Relaxed point defects in ScGa7N8 (Cm)

Each is one defect in a periodic cell, named by the atoms that it adds and removes. Nearby atoms may have rearranged, and its site needn't be the most stable one. Unless it was free, the lattice is the bulk crystal's, which may come from another functional.

C in place of one N atom (CGa28N31Sc4, charge +1, atomic moments summing to 1.5 μB), loosely relaxed in r2SCAN:
64
Lattice="-5.2125 6.4452 5.5856 5.2125 6.4452 -5.5856 -5.2211 6.4452 -5.5887" pbc="T T T"
Ga 0.017 11.258 -8.36
Ga -2.618 9.653 -7.46
N -0.683 9.663 -7.525
Ga -2.56 12.889 -7.446
N -0.6 12.889 -7.447
Ga -0.021 6.444 -5.566
C 1.98 6.443 -5.568
Sc -0.008 9.65 -5.591
Ga -5.191 9.685 -5.578
N -3.214 9.677 -5.581
N 2.077 9.67 -5.594
N -3.148 12.888 -5.59
Ga -5.191 16.093 -5.577
N -3.213 16.102 -5.581
Ga -2.577 14.487 -4.651
Ga -2.615 8.038 -4.638
N -0.68 7.995 -4.603
N -5.829 8.149 -4.593
Ga 2.684 8.119 -4.6
N -5.861 11.219 -4.609
Ga -2.576 11.29 -4.65
N -0.639 11.335 -4.615
N -5.861 14.559 -4.609
N -5.829 17.63 -4.593
N -3.241 4.819 -2.781
N 1.97 4.845 -2.779
Ga -0.003 4.852 -2.802
Ga -0.003 8.036 -2.801
N 1.969 8.042 -2.779
Ga -5.196 8.074 -2.774
N -3.242 8.068 -2.78
Ga -5.22 11.267 -2.792
N -3.248 11.261 -2.787
Ga 0.018 11.28 -2.805
Ga -5.22 14.511 -2.792
N -3.248 14.516 -2.788
N -0.662 12.888 -1.978
Ga -2.551 3.228 -1.868
N -0.59 3.221 -1.861
Ga -2.616 6.443 -1.883
N -0.676 6.444 -1.942
Ga -7.831 9.678 -1.875
N -5.896 9.67 -1.94
Ga -2.551 9.659 -1.868
N -0.59 9.666 -1.859
Ga -7.799 12.889 -1.855
N -5.843 12.889 -1.869
Ga -2.585 12.889 -1.937
Ga -5.204 6.443 0.018
N -3.212 6.444 0.003
Sc 0.002 6.444 -0.012
Sc -5.221 9.682 -0.006
N -3.135 9.662 -0.008
N -8.412 12.89 -0.009
Sc -0.051 12.889 -0.009
Ga -7.827 11.296 0.946
Ga -2.575 4.832 0.96
N -5.852 7.997 0.97
Ga -2.575 8.054 0.96
Ga -2.529 11.213 0.985
N -5.892 11.338 0.982
N -3.239 4.841 2.799
N -3.239 8.046 2.799
Ga -5.195 8.052 2.78

C in place of one N atom (CGa28N31Sc4, charge +3), loosely relaxed in r2SCAN:
64
Lattice="-5.2125 6.4452 5.5856 5.2125 6.4452 -5.5856 -5.2211 6.4452 -5.5887" pbc="T T T"
Ga -0.059 11.293 -8.423
N -0.696 9.678 -7.579
Ga -2.653 9.729 -7.498
Ga 2.299 9.654 -7.472
N -0.568 12.912 -7.438
Ga -2.518 12.966 -7.433
N -3.154 6.487 -5.602
Ga 0.042 6.525 -5.646
N 2.023 6.498 -5.599
N -3.146 9.705 -5.563
Sc -0.079 9.701 -5.607
N 2.023 9.703 -5.599
N -3.208 12.915 -5.609
Ga -5.171 16.124 -5.582
N -3.187 16.156 -5.579
Ga -5.015 9.711 -5.142
Ga 2.635 8.114 -4.654
N -5.831 14.519 -4.706
Ga -2.614 14.516 -4.668
N -5.852 17.671 -4.651
Ga -2.548 8.041 -4.639
N -0.615 8.018 -4.589
N -5.85 8.148 -4.568
Ga -2.56 11.369 -4.619
N -0.627 11.381 -4.605
N -5.854 11.289 -4.541
Ga 0.144 5.571 -2.983
Ga -5.255 14.509 -2.869
N -3.261 4.851 -2.815
N 2.008 4.957 -2.818
N -3.232 8.103 -2.799
Ga 0.08 8.139 -2.808
N 2.034 8.108 -2.788
N -3.233 11.29 -2.788
Ga 0.029 11.266 -2.795
N -3.283 14.503 -2.83
Ga -5.223 8.111 -2.732
Ga -5.185 11.335 -2.72
N -0.756 3.002 -1.907
Ga -2.87 6.474 -1.892
Ga -7.798 9.729 -1.865
N -5.857 9.724 -1.899
Ga -2.558 9.703 -1.86
N -0.592 9.661 -1.854
Ga -7.781 12.92 -1.866
N -5.83 12.945 -1.871
Ga -2.616 12.911 -1.893
N -0.675 12.855 -1.946
C -0.335 4.078 -1.613
Sc -0.038 6.397 -0.142
Sc 0.002 0.031 -0.009
Ga -5.188 6.45 0.003
N -3.157 6.46 0
N -3.148 9.697 -0.014
Sc -5.212 9.735 0.05
N -5.87 8 0.937
Ga -2.55 8.115 0.916
Ga -7.793 11.335 0.92
Ga -2.563 11.306 0.898
Ga -2.588 4.828 0.964
N -5.847 11.464 0.986
Ga -5.13 7.806 2.649
N -3.231 4.878 2.797
N -3.239 8.087 2.776

C in place of one N atom (CGa28N31Sc4, charge +2, atomic moments summing to 0.7 μB), loosely relaxed in r2SCAN:
64
Lattice="-5.2125 6.4452 5.5856 5.2125 6.4452 -5.5856 -5.2211 6.4452 -5.5887" pbc="T T T"
Ga 0.027 11.159 -8.381
Ga -2.608 9.637 -7.459
N -0.666 9.611 -7.503
Ga -2.76 16.052 -7.531
Ga -2.588 12.826 -7.428
N -0.617 12.728 -7.341
N -3.25 6.458 -5.565
N 2.053 6.461 -5.551
N -3.182 9.683 -5.565
Sc 0.004 9.681 -5.569
N 2.096 9.663 -5.553
Ga -5.157 9.821 -5.553
N -3.105 12.89 -5.565
N -3.139 16.11 -5.618
Ga -5.175 16.163 -5.567
Ga -2.574 8.045 -4.653
N -5.851 11.406 -4.695
N -0.639 7.971 -4.632
Ga -2.556 11.299 -4.617
Ga -2.555 14.489 -4.623
N -5.868 14.641 -4.603
N -5.831 17.738 -4.627
Ga 2.514 8.064 -4.54
N -0.623 11.338 -4.526
C -5.962 8.721 -3.992
Ga -5.172 11.34 -2.931
N -3.226 4.774 -2.786
Ga 0.034 4.787 -2.829
N 1.991 4.8 -2.792
Ga -0.066 8.008 -2.795
N -3.237 11.256 -2.766
Ga -5.208 14.479 -2.792
N -3.233 14.492 -2.783
N -3.131 8.005 -2.746
N 1.877 7.967 -2.726
N -5.976 9.427 -2.717
Ga 0.014 11.304 -2.72
Ga -4.966 7.674 -2.617
N -0.651 6.375 -1.982
Ga -2.601 12.889 -1.864
N -0.646 12.917 -1.858
Ga -2.542 3.183 -1.843
N -0.578 3.195 -1.82
Ga -2.546 6.345 -1.836
Ga -2.549 9.672 -1.834
N -0.597 9.656 -1.832
N -5.821 12.823 -1.841
Ga -7.805 12.874 -1.835
Sc -5.309 9.656 -0.201
Sc 0.053 6.579 -0.069
N -3.211 6.452 0.011
N -3.243 9.674 -0.015
Ga -5.171 12.866 0.018
Sc -0.105 0.201 0.113
Ga -5.177 6.418 0.11
Ga -7.803 11.304 0.943
N -5.836 11.276 0.916
Ga -2.569 4.861 0.953
N -5.809 8.054 0.955
Ga -2.597 8.085 0.95
Ga -2.584 11.245 0.951
N -3.223 4.829 2.808
N -3.221 8.021 2.807
Ga -5.17 8.05 2.8

C in place of one N atom (CGa56N63Sc8, charge -1), relaxed in r2SCAN:
128
Lattice="-10.4336 -6.4452 -0.0031 10.4336 -6.4452 0.0031 0.0086 -6.4452 11.1743" pbc="T T T"
Sc -5.218 -9.658 0.005
N -3.149 -9.695 0
Ga 0.016 -9.677 0.024
N 2.003 -9.672 0.006
Ga -5.15 -6.445 0.023
C -3.175 -6.445 0.006
Sc -0.11 -6.445 0.001
Ga 5.224 -6.446 0.025
N 7.215 -6.446 0.011
Sc -5.218 -3.233 0.005
N -3.148 -3.195 -0.001
Ga 0.017 -3.215 0.024
N 2.003 -3.217 0.005
Ga -2.588 -11.272 0.95
Ga -2.585 -8.057 0.943
Ga -7.805 -8.042 0.949
Ga 2.606 -8.035 0.943
Ga 2.606 -4.854 0.943
Ga -2.585 -4.833 0.943
Ga 2.63 -11.293 0.952
N -0.644 -11.225 0.988
N -0.62 -8.158 1.003
Ga 7.847 -8.064 0.953
N -5.882 -7.994 0.99
N 4.557 -7.993 0.981
N -5.881 -4.896 0.989
N 4.557 -4.898 0.981
N -0.62 -4.733 1.005
N -0.642 -1.666 0.988
N -3.247 -11.294 2.801
Ga 0.007 -11.264 2.8
N 1.969 -11.269 2.806
N -8.465 -8.068 2.803
N -3.24 -8.063 2.822
Ga 0.014 -8.081 2.803
N 1.978 -8.069 2.808
Ga -5.2 -8.039 2.789
Ga 5.219 -8.041 2.795
N 7.186 -8.043 2.804
Ga -5.198 -4.852 2.789
N -3.239 -4.829 2.822
Ga 0.014 -4.81 2.803
N 1.978 -4.822 2.808
Ga 5.219 -4.849 2.795
Ga 0.007 -1.626 2.801
Ga -2.565 -12.891 3.721
N -0.6 -12.89 3.731
Ga 2.598 -12.891 3.709
Ga -7.775 -9.668 3.719
N -5.813 -9.667 3.73
Ga -2.625 -9.671 3.713
N -0.679 -9.676 3.66
Ga 2.659 -9.67 3.723
N 4.621 -9.669 3.732
Ga 7.809 -9.666 3.716
N -5.894 -6.445 3.652
Ga -2.566 -6.446 3.712
N -0.594 -6.446 3.73
Ga 2.596 -6.446 3.711
N 4.54 -6.445 3.655
N -0.679 -3.215 3.661
N -3.143 -12.89 5.577
Ga 0.02 -12.891 5.607
N 2.012 -12.891 5.598
N -8.359 -9.668 5.579
Ga -5.197 -9.671 5.607
N -3.21 -9.669 5.597
Sc 0.003 -9.664 5.587
N 2.075 -9.668 5.582
Ga 5.237 -9.666 5.61
N 7.224 -9.668 5.599
Sc -5.213 -6.445 5.583
N -3.144 -6.445 5.581
Ga 0.013 -6.446 5.608
N 2.005 -6.446 5.598
Sc 5.219 -6.445 5.59
Sc 0.003 -3.226 5.587
Ga -2.58 -14.492 6.534
Ga 2.641 -14.516 6.539
Ga -7.8 -11.267 6.538
Ga -2.578 -11.29 6.534
Ga 2.639 -11.266 6.539
Ga 7.847 -11.291 6.542
Ga 2.636 -8.069 6.541
Ga -2.588 -8.044 6.539
N -0.635 -14.441 6.561
N -0.633 -11.34 6.56
N -5.859 -11.216 6.569
N 4.582 -11.215 6.572
N -5.85 -8.122 6.569
N 4.577 -8.12 6.571
N -0.644 -7.991 6.572
N -0.642 -4.9 6.571
Ga -5.194 -14.507 8.387
N -3.234 -14.521 8.362
Ga 0.022 -14.487 8.379
N 1.987 -14.496 8.385
N -8.464 -11.289 8.384
Ga -5.194 -11.273 8.387
N -3.234 -11.26 8.361
Ga 0.023 -11.294 8.379
N 1.987 -11.284 8.386
Ga 5.227 -11.26 8.392
N 7.191 -11.269 8.391
Ga -5.207 -8.075 8.39
N -3.243 -8.067 8.389
Ga 0.007 -8.042 8.386
N 1.97 -8.047 8.387
Ga 0.007 -4.848 8.387
N -0.645 -12.89 9.195
N -5.887 -9.674 9.238
N 4.547 -9.661 9.241
N -0.681 -6.445 9.234
Ga -2.566 -16.104 9.315
N -0.594 -16.112 9.317
Ga 2.604 -16.117 9.299
Ga -7.776 -12.891 9.306
N -5.831 -12.89 9.306
Ga -2.614 -12.89 9.309
Ga 2.639 -12.89 9.323
N 4.614 -12.89 9.322
Ga 7.808 -12.891 9.299
Ga -2.565 -9.678 9.315
N -0.594 -9.669 9.317
Ga 2.604 -9.664 9.299
N -8.368 -12.89 11.164
N 2.015 -12.89 11.168
Sc 10.433 -12.891 11.173

C in place of one N atom (CGa56N63Sc8, atomic moments summing to 0.7 μB), loosely relaxed in r2SCAN:
128
Lattice="-10.4336 -6.4452 -0.0031 10.4336 -6.4452 0.0031 0.0086 -6.4452 11.1743" pbc="T T T"
Sc -5.225 -9.665 0.005
Ga 0.024 -9.682 0.024
N 2.004 -9.669 0.007
Sc 5.208 -9.671 0.009
Ga -5.208 -6.445 0.023
C -3.217 -6.443 0.05
Sc -0.064 -6.444 0.014
Ga 5.225 -6.446 0.025
N 7.215 -6.445 0.009
Ga 0.024 -3.207 0.024
N 2.004 -3.219 0.007
Ga -2.564 -8.108 0.925
Ga 2.614 -8.038 0.949
Ga 2.615 -4.85 0.949
Ga -2.564 -4.78 0.93
Ga -2.586 -11.283 0.953
Ga 2.618 -11.291 0.956
N -0.644 -11.223 0.992
N -0.618 -8.152 0.997
Ga 7.847 -8.052 0.957
Ga -7.816 -8.043 0.953
N -5.888 -7.998 0.988
N 4.56 -7.99 0.984
N -5.887 -4.892 0.988
N 4.561 -4.9 0.984
N -0.619 -4.736 0.998
N -0.644 -1.666 0.992
N -3.249 -11.295 2.803
Ga 0.006 -11.265 2.804
N 1.967 -11.269 2.809
N -8.467 -8.067 2.806
N -3.243 -8.051 2.794
Ga 0.017 -8.08 2.806
N 1.978 -8.069 2.808
Ga -5.212 -8.038 2.788
Ga 5.218 -8.041 2.798
N 7.185 -8.041 2.806
Ga -5.211 -4.851 2.789
N -3.244 -4.837 2.797
Ga 0.016 -4.809 2.807
N 1.977 -4.821 2.809
Ga 5.218 -4.85 2.798
Ga 0.006 -1.625 2.805
N -5.896 -6.445 3.649
Ga -2.566 -12.891 3.726
N -0.602 -12.89 3.74
Ga 2.593 -12.891 3.712
Ga -7.777 -9.667 3.722
N -5.812 -9.665 3.73
Ga -2.623 -9.674 3.706
N -0.682 -9.672 3.66
Ga 2.656 -9.67 3.725
N 4.621 -9.67 3.733
Ga 7.81 -9.662 3.711
Ga -2.559 -6.444 3.706
N -0.594 -6.445 3.726
Ga 2.596 -6.445 3.711
N 4.539 -6.445 3.656
N -0.683 -3.217 3.661
N -3.147 -12.89 5.588
Ga 0.02 -12.891 5.614
N 2.008 -12.89 5.601
Sc 5.216 -12.89 5.585
N -8.361 -9.667 5.581
Ga -5.204 -9.668 5.608
N -3.213 -9.667 5.597
Sc 0.002 -9.666 5.589
N 2.073 -9.668 5.584
Ga 5.23 -9.669 5.611
N 7.221 -9.669 5.601
Sc 10.435 -9.669 5.592
N -3.144 -6.444 5.569
Ga 0.018 -6.446 5.606
N 2.008 -6.445 5.598
Sc 5.212 -6.445 5.59
Ga -2.58 -14.492 6.531
Ga 2.638 -14.515 6.54
Ga -7.802 -11.266 6.537
Ga -2.578 -11.29 6.531
Ga 2.636 -11.266 6.541
Ga 7.851 -11.295 6.536
Ga 2.635 -8.069 6.54
Ga -2.585 -8.039 6.533
N -0.641 -14.438 6.575
N -0.64 -11.342 6.574
N -5.857 -11.214 6.572
N 4.577 -11.216 6.573
N -5.854 -8.12 6.57
N 4.578 -8.122 6.574
N -0.643 -7.991 6.569
N -0.641 -4.899 6.569
N -3.243 -14.519 8.39
Ga 0.024 -14.497 8.385
N 1.982 -14.493 8.39
N -8.462 -11.287 8.384
Ga -5.214 -11.267 8.389
N -3.242 -11.263 8.392
Ga 0.025 -11.281 8.385
N 1.982 -11.287 8.391
Ga 5.225 -11.263 8.389
N 7.19 -11.271 8.384
Ga -5.209 -8.071 8.388
N -3.244 -8.065 8.381
Ga 5.22 -8.067 8.393
Ga 0.009 -8.037 8.383
N 1.971 -8.048 8.387
Ga 0.01 -4.852 8.384
Ga -2.583 -12.892 9.248
N -0.658 -12.889 9.212
N -5.888 -9.669 9.24
N 4.545 -9.666 9.242
N -0.681 -6.444 9.235
Ga -2.56 -16.126 9.315
N -0.595 -16.115 9.319
Ga 2.601 -16.116 9.3
Ga -7.789 -12.891 9.307
N -5.834 -12.89 9.306
Ga 2.647 -12.891 9.321
N 4.616 -12.89 9.322
Ga 7.809 -12.89 9.298
Ga -2.559 -9.654 9.315
N -0.594 -9.663 9.32
Ga 2.602 -9.664 9.3
N -3.142 -16.154 11.167
N -8.368 -12.89 11.166
N 2.033 -12.889 11.17
Sc 10.432 -12.89 11.174
N -3.142 -9.627 11.168

One N vacancy (Ga28N31Sc4, net moment 1 μB), relaxed in r2SCAN:
63
Lattice="-5.2125 6.4452 5.5856 5.2125 6.4452 -5.5856 -5.2211 -6.4452 -5.5887" pbc="T T T"
Ga -0.11 1.588 -8.461
N -0.694 3.195 -7.561
Ga -2.574 -0.013 -7.428
N -0.611 -0.026 -7.416
Ga -2.64 3.228 -7.449
Ga -5.156 -3.298 -5.601
N -3.146 -3.193 -5.592
N -3.163 0 -5.575
Ga -5.207 3.246 -5.569
N -3.213 3.229 -5.567
Sc -0.017 3.214 -5.61
N 2.058 3.219 -5.59
N 2.026 6.448 -5.567
Ga 0.02 6.453 -5.573
Sc -5.268 -6.282 -5.526
N -5.837 -1.733 -4.627
Ga -2.565 -1.587 -4.628
N -0.638 1.545 -4.602
Ga -2.588 1.6 -4.631
N -5.852 1.679 -4.614
N -5.84 4.819 -4.628
Ga 2.648 4.819 -4.639
Ga -2.602 4.859 -4.636
N -0.649 4.903 -4.633
Ga -5.203 -1.642 -2.806
N -3.239 -1.618 -2.78
Ga -5.198 1.621 -2.797
N -3.234 1.618 -2.778
Ga 0.021 1.603 -2.786
Ga -5.207 4.817 -2.8
N -3.245 4.812 -2.777
N 1.976 4.847 -2.793
Ga 0.007 4.864 -2.815
Ga -0.012 8.046 -2.784
N -3.305 8.059 -2.82
N 1.944 8.044 -2.734
Ga -7.788 0.001 -1.856
N -5.813 -0.01 -1.867
Ga -2.61 0.001 -1.87
N -0.658 0.014 -1.886
Ga -7.814 3.229 -1.892
N -5.87 3.218 -1.94
Ga -2.548 3.214 -1.852
N -0.594 3.243 -1.9
Ga -2.645 6.445 -1.889
N -0.695 6.448 -1.944
Ga -2.59 9.658 -1.873
N -0.619 9.67 -1.856
N -8.409 0.008 -0.004
Sc -5.192 3.223 0.004
N -3.095 3.165 0.035
Ga -5.184 6.441 0.035
N -3.192 6.431 0.012
Sc -0.017 6.427 -0.005
Ga -7.802 1.611 0.933
N -5.857 1.551 0.976
Ga -2.523 1.58 1.043
Ga -2.561 4.798 0.958
N -5.832 4.897 1.005
Ga -2.576 8.066 0.95
N -3.235 4.846 2.807
Ga -5.2 4.859 2.827
N -3.228 8.048 2.801
